Relaxed structures from a DFT study of an O vacancy near the interface of orthorhombic Hf0.5Zr0.5O2(100) on amorphous SiO2

They can include metastable forms and reference structures, such as a clean host or a free molecule. Learned potentials proposed many of the starting structures, and made any amorphous part.

A periodic cell (Hf50O347Si74Zr50, charge -2), relaxed in HSE06:
521
Lattice="11.3553 11.343 0 -11.2586 11.343 0 0 0 25.8547" pbc="T T T"
O -1.596 7.981 0.046
O -1.558 19.326 0.014
O -0.076 10.227 0.075
O -0.045 21.592 0.052
O 2.903 5.996 0.162
O -6.343 7.643 0.248
O 4.975 7.642 0.244
O 7.285 8.851 0.248
O -4.511 12.411 0.179
O 6.805 12.403 0.191
O 2.94 17.339 0.163
O 0.381 6.791 0.316
O -4.027 8.848 0.262
O -1.935 13.221 0.285
O 9.375 13.236 0.28
O 0.409 18.128 0.314
O -8.846 10.925 0.381
O 2.474 10.922 0.386
O -6.326 15.503 0.41
O 4.961 15.482 0.406
Zr -2.183 4.132 0.965
Hf 1.115 4.99 0.997
Zr -8.847 13.179 0.973
Zr 2.458 13.175 0.972
Zr -2.133 15.469 0.965
Hf 1.153 16.326 0.983
Hf -7.738 9.308 1.094
Hf 3.578 9.303 1.101
Zr 0.018 8.574 1.248
Zr 0.044 19.935 1.211
Zr 4.655 5.85 1.332
Zr -4.466 10.696 1.296
Zr 6.846 10.679 1.304
Zr 4.705 17.18 1.315
Hf -3.07 7.4 1.419
Hf -0.789 11.937 1.449
Hf 10.513 11.948 1.446
Hf -5.341 14.142 1.378
Hf 5.964 14.127 1.373
Hf -3.025 18.748 1.41
O 8.803 10.76 1.743
O -2.513 10.751 1.758
O -7.012 12.978 1.786
O 4.291 12.964 1.783
O -0.339 15.051 1.847
O -0.394 3.719 1.851
O -4.709 6.208 1.878
O 1.893 8.455 1.913
O -4.667 17.582 1.924
O 1.917 19.802 1.887
O 2.007 3.409 2.441
O -5.981 10.093 2.416
O 5.315 10.081 2.409
O -3.568 14.676 2.434
O 7.738 14.675 2.434
O 0.936 1.093 2.457
O 0.987 12.43 2.458
O 2.064 14.747 2.453
O -2.416 5.618 2.594
O -1.398 7.935 2.583
O -2.356 16.954 2.577
O -1.353 19.275 2.552
O 3.174 5.593 2.651
O -7.149 7.92 2.676
O 4.195 7.886 2.68
O -0.277 10.232 2.705
O -4.781 12.371 2.744
O 3.245 16.926 2.652
O -0.225 21.575 2.695
O 6.521 12.368 2.755
O 0.697 6.162 2.935
O 7.492 8.727 2.938
O 0.759 17.5 2.922
O -3.817 8.698 2.965
O -8.28 10.745 3.018
O 3.021 10.74 3.021
O -5.968 15.43 3.006
O 5.342 15.404 2.998
O -1.509 1.642 3.098
O -1.459 12.973 3.103
Zr 0.253 2.854 3.629
Zr -6.656 11.87 3.63
Zr 4.644 11.851 3.624
Zr 0.293 14.196 3.637
Zr 2.473 18.67 3.629
Zr -4.242 5.126 3.666
Zr 2.474 7.329 3.688
Zr -2.039 9.699 3.745
Zr 9.271 9.696 3.741
Zr -4.17 16.47 3.671
Hf 3.408 4.094 4.032
Hf -0.99 6.305 4.035
Hf -5.648 8.602 3.984
Hf 5.657 8.593 4.002
Hf -10.039 10.885 3.986
Hf 1.263 10.881 3.993
Hf -3.305 13.156 4.035
Hf 8.005 13.169 4.029
Hf 3.478 15.423 4.024
Hf -0.95 17.656 4.028
O -7.783 13.327 4.436
O -0.966 4.253 4.52
O -5.465 6.544 4.478
O 1.267 8.801 4.514
O -3.202 11.11 4.538
O 8.139 11.138 4.527
O 3.573 13.342 4.462
O -0.906 15.6 4.528
O 1.327 20.149 4.5
O 5.912 6.534 4.594
O 0.519 1.286 5.018
O -6.237 10.362 5.035
O 5.097 10.357 5.01
O 0.57 12.624 5.021
O -3.926 14.906 5.044
O -1.623 19.451 5.027
O 2.747 5.823 5.13
O -1.737 8.102 5.066
O 7.353 14.915 5.061
O 2.812 17.159 5.115
O 1.666 3.557 5.232
O -2.829 5.836 5.23
O 1.738 14.89 5.237
O -2.768 17.212 5.197
O -7.344 8.083 5.274
O 3.987 8.09 5.258
O -0.581 10.381 5.277
O 6.266 12.648 5.348
O -5.055 12.675 5.331
O -0.52 21.733 5.272
O 7.058 8.89 5.617
O 0.192 6.538 5.726
O -4.338 8.836 5.674
O -8.827 11.092 5.712
O 2.505 11.099 5.696
O 9.246 13.398 5.745
O -6.669 15.54 5.719
O 4.748 15.615 5.707
O 0.266 17.882 5.702
O -2.072 13.377 5.751
Zr -2.186 4.096 6.308
Zr 0.075 8.632 6.282
Zr -4.469 10.943 6.301
Zr 6.882 10.902 6.295
Zr 2.363 13.136 6.288
Zr -8.926 13.153 6.283
Zr -2.205 15.466 6.308
Zr 4.619 17.689 6.29
Zr 0.123 19.975 6.262
Zr 4.786 6.237 6.405
Hf -3.194 7.444 6.598
Hf 3.652 9.647 6.591
Hf -7.658 9.686 6.62
Hf -0.904 11.984 6.619
Hf 10.436 11.999 6.598
Hf -3.202 18.8 6.64
Hf 1.411 5.149 6.665
Hf 5.909 14.229 6.667
Hf -5.376 14.327 6.697
Hf 1.396 16.472 6.664
O -4.885 6.252 7.115
O 1.899 8.59 7.146
O 1.977 19.905 7.126
O -0.356 4.009 7.172
O -2.635 10.838 7.176
O 8.713 10.908 7.174
O -7.128 13.069 7.175
O 4.187 13.114 7.185
O -0.336 15.343 7.178
O 0.838 1.154 7.59
O -1.419 7.965 7.648
O 5.4 10.226 7.591
O 0.878 12.474 7.576
O -1.362 19.313 7.639
O 3.181 5.645 7.742
O -5.901 10.239 7.652
O 7.675 14.787 7.72
O 3.186 17.005 7.682
O -2.54 5.702 7.848
O -0.279 10.222 7.831
O -3.536 14.705 7.797
O -2.528 17.066 7.797
O -0.19 21.578 7.813
O 1.987 3.404 7.939
O -7.04 7.986 7.877
O 4.203 8.008 7.896
O 2.025 14.739 7.941
O -4.726 12.493 7.978
O 6.571 12.505 7.985
O 0.759 6.281 8.339
O -3.789 8.58 8.336
O 7.581 8.728 8.294
O 0.8 17.627 8.333
O -1.527 1.787 8.421
O -8.231 10.825 8.37
O 3.068 10.847 8.355
O -1.462 13.058 8.442
O 5.293 15.327 8.414
O -6.045 15.149 8.515
Zr -4.397 16.557 8.745
Zr 0.181 2.899 8.942
Zr -4.371 5.233 8.911
Zr 2.5 7.429 8.896
Zr -2.087 9.757 8.882
Zr 9.276 9.781 8.864
Zr -6.511 12.021 8.943
Zr 4.79 11.955 8.946
Zr 0.204 14.227 8.942
Zr 2.536 18.779 8.87
Hf -10.069 10.847 9.147
Hf 1.228 10.821 9.135
Hf -1.098 6.43 9.178
Hf 5.746 8.613 9.187
Hf -1.075 17.78 9.17
Hf -5.611 8.726 9.288
Hf 7.98 13.278 9.348
Hf 3.469 15.377 9.344
Hf 3.403 4.043 9.377
Hf -3.333 13.294 9.37
O 5.594 6.543 9.641
O -5.602 6.624 9.689
O 1.211 8.778 9.67
O 1.278 20.135 9.652
O -0.997 4.369 9.827
O -0.937 15.718 9.816
O -3.005 11.278 9.995
O 8.34 11.302 9.984
O -7.753 13.297 10.006
O 3.605 13.314 9.991
O 0.645 1.237 10.098
O 0.724 12.561 10.084
O -1.713 8.173 10.234
O 5.227 10.43 10.157
O -6.138 10.491 10.235
O 2.786 17.175 10.243
O -1.64 19.538 10.222
O 2.7 5.842 10.29
O -2.898 5.986 10.401
O -0.587 10.395 10.362
O 7.347 15.058 10.409
O -2.807 17.353 10.394
O -0.515 21.749 10.365
O -3.966 15.067 10.461
O 1.591 3.558 10.639
O -7.412 8.214 10.558
O 3.881 8.204 10.58
O -5.068 12.812 10.624
O 6.248 12.789 10.626
O 1.663 14.893 10.626
O 7.019 8.925 10.912
O -0.012 6.566 11.018
O -4.301 8.97 10.956
O 4.713 15.656 11.044
O 0.076 17.928 10.985
O -9.041 10.856 11.129
O 2.299 10.85 11.118
O -2.069 13.574 11.121
O -6.647 15.646 11.097
O -2.156 2.231 11.151
Zr 0.109 8.681 11.44
Zr 4.504 17.756 11.438
Zr 0.183 20.031 11.433
Zr -2.265 4.293 11.488
Zr 4.446 6.408 11.453
Zr -9.092 12.906 11.519
Zr 2.231 12.902 11.496
Zr -2.242 15.655 11.47
Zr 6.728 10.931 11.638
Zr -4.578 10.986 11.673
Hf -1.297 11.768 11.656
Hf 10.003 11.763 11.66
Hf -3.084 7.574 11.829
Hf 1.266 16.619 11.831
Hf -3.011 18.915 11.809
Hf 1.221 5.286 11.859
O 6.384 6.407 12.131
Hf -5.35 14.419 12.092
Hf 5.955 14.389 12.097
O -4.925 6.392 12.155
O 1.779 8.248 12.314
Hf -7.957 9.517 12.307
Hf 3.337 9.476 12.302
O 1.861 19.609 12.301
O -0.455 4.008 12.525
O -0.4 15.352 12.502
O 0.248 1.499 12.602
O 8.433 11.104 12.579
O -2.867 11.153 12.604
O 0.315 12.838 12.583
O 3.039 17.176 12.814
O 2.987 5.837 12.851
O -1.431 8.204 12.887
O -0.359 10.35 12.943
O -1.356 19.539 12.876
O -0.308 21.698 12.944
O -2.534 5.822 12.989
O 5.134 10.415 13.038
O -7.814 12.351 12.985
O 3.505 12.383 12.975
O -2.483 17.17 12.989
O -6.152 10.417 13.083
O -5.192 12.633 13.121
O 6.128 12.618 13.127
O -6.695 7.75 13.183
O 4.616 7.754 13.192
O -3.811 15.173 13.246
O 7.495 15.168 13.227
O 1.881 3.286 13.281
O 1.933 14.632 13.264
Si 0.268 2.881 13.41
Si 0.321 14.225 13.386
Si 6.116 7.267 13.547
O -4.022 8.296 13.536
O 7.293 8.318 13.511
Si -5.205 7.252 13.566
O -6.727 14.773 13.6
O 4.583 14.785 13.568
O 0.78 5.86 13.789
Si -6.479 11.876 13.775
Si 4.828 11.867 13.757
O 0.838 17.209 13.758
Si -0.988 9.302 14.017
Si -0.931 20.638 14.009
Si -3.503 5.172 14.136
Si -3.448 16.522 14.138
O -8.594 9.871 14.185
O 2.705 9.863 14.185
Si 2.255 6.135 14.335
Si 2.312 17.48 14.303
Si 3.158 3.525 14.387
Si 3.208 14.865 14.364
O -4.826 6.036 14.613
O -4.766 17.4 14.6
O 0.284 8.759 14.836
O -0.224 14.022 14.847
O 0.344 20.099 14.827
O -0.277 2.685 14.871
O -2.119 9.613 15.134
O 9.199 9.606 15.13
O 2.872 4.898 15.185
O 2.499 7.451 15.216
Si 1.861 8.945 15.184
O 2.933 16.245 15.153
O 2.56 18.791 15.192
Si 1.918 20.284 15.175
O -6.499 12.032 15.407
O 4.8 12.015 15.391
O -2.626 5.004 15.484
O -8.401 13.716 15.495
O 2.913 13.717 15.475
O -2.577 16.355 15.49
O -10.897 11.649 15.993
O 0.395 11.647 15.988
Si -0.246 1.778 16.201
Si -0.202 13.125 16.182
Si -7.157 13.184 16.367
Si 4.151 13.174 16.35
O -1.803 7.366 16.466
O 5.117 14.483 16.531
O -1.741 18.71 16.473
Si -2.103 8.956 16.626
O -1.753 12.943 16.594
O 9.559 12.925 16.613
O -6.197 14.496 16.551
Si -2.042 20.299 16.625
Si -1.915 5.778 16.724
O 1.772 9.565 16.705
Si -1.861 17.123 16.729
O 1.832 20.898 16.699
O -0.521 5.023 17.063
O -0.466 16.367 17.058
Si 0.6 21.842 17.149
Si 0.534 10.504 17.151
O 0.534 2.649 17.317
O 0.587 13.993 17.296
O 7.543 14.408 17.343
O -3.526 9.157 17.433
O 7.794 9.159 17.433
O -0.87 9.696 17.396
O -3.764 14.409 17.353
O -0.808 21.04 17.392
Si -5.225 14.921 17.765
Si 6.079 14.916 17.751
O -7.58 12.744 17.879
O 3.722 12.742 17.863
Si -2.551 13.51 17.869
Si 8.75 13.509 17.875
Si -0.234 3.822 18.124
O -2.696 5.573 18.109
Si -0.176 15.163 18.114
O 6.127 16.492 18.147
O -2.636 16.914 18.116
O -5.171 16.498 18.16
O -10.449 11.33 18.51
O 0.827 11.344 18.511
O -1.575 3.101 18.714
O -3.138 12.268 18.7
O 8.146 12.279 18.712
O -1.515 14.439 18.709
Si -4.238 8.916 18.897
Si 7.085 8.917 18.897
Si -3.992 5.807 19.003
O 5.594 14.089 19.049
Si -3.93 17.152 19.011
O -5.705 14.092 19.064
O -5.849 9.061 19.196
O 5.474 9.063 19.192
O 0.647 4.336 19.348
O -4.014 7.378 19.29
O 7.311 7.381 19.294
Si -7.012 13.191 19.347
Si 4.287 13.188 19.333
O 0.71 15.675 19.336
O 1.291 6.889 19.696
O 1.332 18.235 19.695
O 7.802 9.95 19.914
O -3.524 9.951 19.913
O 0.589 9.361 20.041
Si 0.318 10.932 19.988
Si -2.804 11.388 20.005
Si 8.508 11.394 20.006
Si 0.375 22.282 19.985
O 10.079 11.224 20.125
O -6.559 11.876 20.143
O 4.736 11.874 20.132
O 0.624 20.708 20.059
O -1.238 11.193 20.153
O -3.863 5.062 20.422
Si 1.162 5.43 20.385
O -8.216 8.704 20.43
O 3.102 8.704 20.422
O -7.965 14 20.395
O 3.334 13.999 20.381
O -3.804 16.407 20.431
Si 1.215 16.771 20.376
Si 1.563 8.224 20.573
Si -6.612 8.791 20.624
Si 4.705 8.792 20.618
Si 1.601 19.567 20.578
O 2.631 5.081 20.919
O 2.686 16.428 20.909
O 1.041 11.748 21.16
O -10.259 11.761 21.154
O -6.185 15.694 21.242
O 5.121 15.678 21.243
O -3.278 12.217 21.282
O 8.041 12.204 21.296
Si 3.56 3.893 21.445
O -6.095 7.451 21.372
O 5.221 7.453 21.367
Si 3.604 15.231 21.436
O 0.196 5.53 21.682
O -6.248 9.942 21.706
O 5.066 9.946 21.698
Si -6.575 11.51 21.724
Si 4.728 11.513 21.714
Si -4.678 15.956 21.71
Si 6.628 15.952 21.705
O 0.249 16.859 21.675
O 1.06 7.952 22.09
O 1.099 19.285 22.093
O -4.032 14.594 22.262
O 7.286 14.594 22.254
O -7.997 11.77 22.38
O 3.308 11.765 22.376
Si -4.019 13.001 22.446
Si 7.289 13.001 22.445
O -5.512 12.4 22.549
O 5.79 12.411 22.532
Si -9.569 11.988 22.583
Si 1.735 11.974 22.587
O -4.796 5.765 22.837
Si 0.468 6.635 22.848
O -4.744 17.113 22.841
Si 0.511 17.963 22.843
Si -5.825 7.019 22.915
Si 5.485 7.024 22.911
O 3.341 3.657 23.034
O 3.375 14.993 23.024
O 1.378 2.12 23.168
O 1.418 13.448 23.171
O 4.112 6.679 23.663
O -0.886 6.777 23.706
O -10.068 10.909 23.69
O 1.244 10.893 23.698
O 4.157 18.015 23.668
O -0.847 18.098 23.695
O -5.121 8.214 23.77
O 6.187 8.223 23.762
O -3.173 12.743 23.801
O 8.123 12.742 23.806
O 1.646 6.239 23.855
O 1.688 17.575 23.855
Si 2.485 2.844 24.155
Si 2.527 14.178 24.15
Si 2.856 6.949 24.687
Si 2.897 18.29 24.685
O -7.965 13.075 24.977
O 3.34 13.072 24.975
O 2.704 8.475 25.182
O 2.744 19.817 25.175
Si -1.092 6.45 25.301
Si -5.413 8.674 25.278
Si 5.895 8.678 25.27
Si -10.155 11.091 25.28
Si 1.16 11.072 25.289
Si -3.319 13.246 25.307
Si 7.986 13.247 25.311
Si -1.055 17.786 25.292
O 1.865 3.579 25.512
O 1.906 14.915 25.507
O -0.607 4.814 25.559
O -0.566 16.147 25.551
O -6.082 10.099 25.655
O 5.229 10.101 25.654
O -3.798 14.749 25.657
O 7.499 14.748 25.66
O 0.596 1.212 25.791
O -2.649 5.903 25.834
O 0.644 12.538 25.792
O -2.608 17.242 25.834
